Relaxed structures from a DFT study of the gas-phase ligand exchange ScBr3 + Al(CH3)3 → Sc(CH3)Br2 + Al(CH3)2Br

They can include metastable forms and fragments. Learned potentials proposed many of the starting structures.

A free molecule (2 Br, 1 C, 3 H and 1 Sc atoms, singlet), relaxed in ωB97X-D3(BJ):
7
pbc="F F F"
Sc -0.643 -0.839 -0.253
Br -3.034 -0.541 0.129
Br 0.54 -2.822 -1.04
C 0.6 0.825 0.218
H 1.376 0.976 -0.556
H 0.029 1.763 0.331
H 1.131 0.638 1.171

An intermediate (1 Al, 3 Br, 3 C, 9 H and 1 Sc atoms, singlet), relaxed in ωB97X-D3(BJ):
17
pbc="F F F"
Sc -1.628 -0.932 1.481
Br 0.003 -2.47 0.314
Br -3.823 -0.992 0.459
Br -1.533 -1.125 3.896
Al 0.542 -0.151 -0.468
C 2.414 0.105 0.002
H 2.758 1.128 -0.229
H 2.594 -0.069 1.077
H 3.068 -0.588 -0.553
C -0.603 0.973 0.875
H -0.378 1.013 1.962
H -1.678 1.214 0.718
H -0.093 1.863 0.471
C -0.281 -0.014 -2.225
H -0.212 1.011 -2.631
H 0.201 -0.685 -2.956
H -1.351 -0.281 -2.192

The reactants' complex (1 Al, 3 Br, 3 C, 9 H and 1 Sc atoms, singlet), relaxed in ωB97X-D3(BJ):
17
pbc="F F F"
Sc 1.482 -2.864 0.099
Br 0.997 -3.707 -2.133
Br 0.305 -3.907 1.958
Br 3.771 -2.156 0.522
Al -0.544 1.05 -0.044
C 0.38 2.494 0.864
H 1.462 2.483 0.65
H 0.281 2.379 1.958
H -0.011 3.49 0.603
C 0.357 -0.726 0.027
H -0.421 -1.487 -0.162
H 1.115 -0.682 -0.778
H 0.815 -0.795 1.03
C -2.23 1.113 -0.999
H -2.992 0.505 -0.479
H -2.131 0.679 -2.01
H -2.634 2.132 -1.106
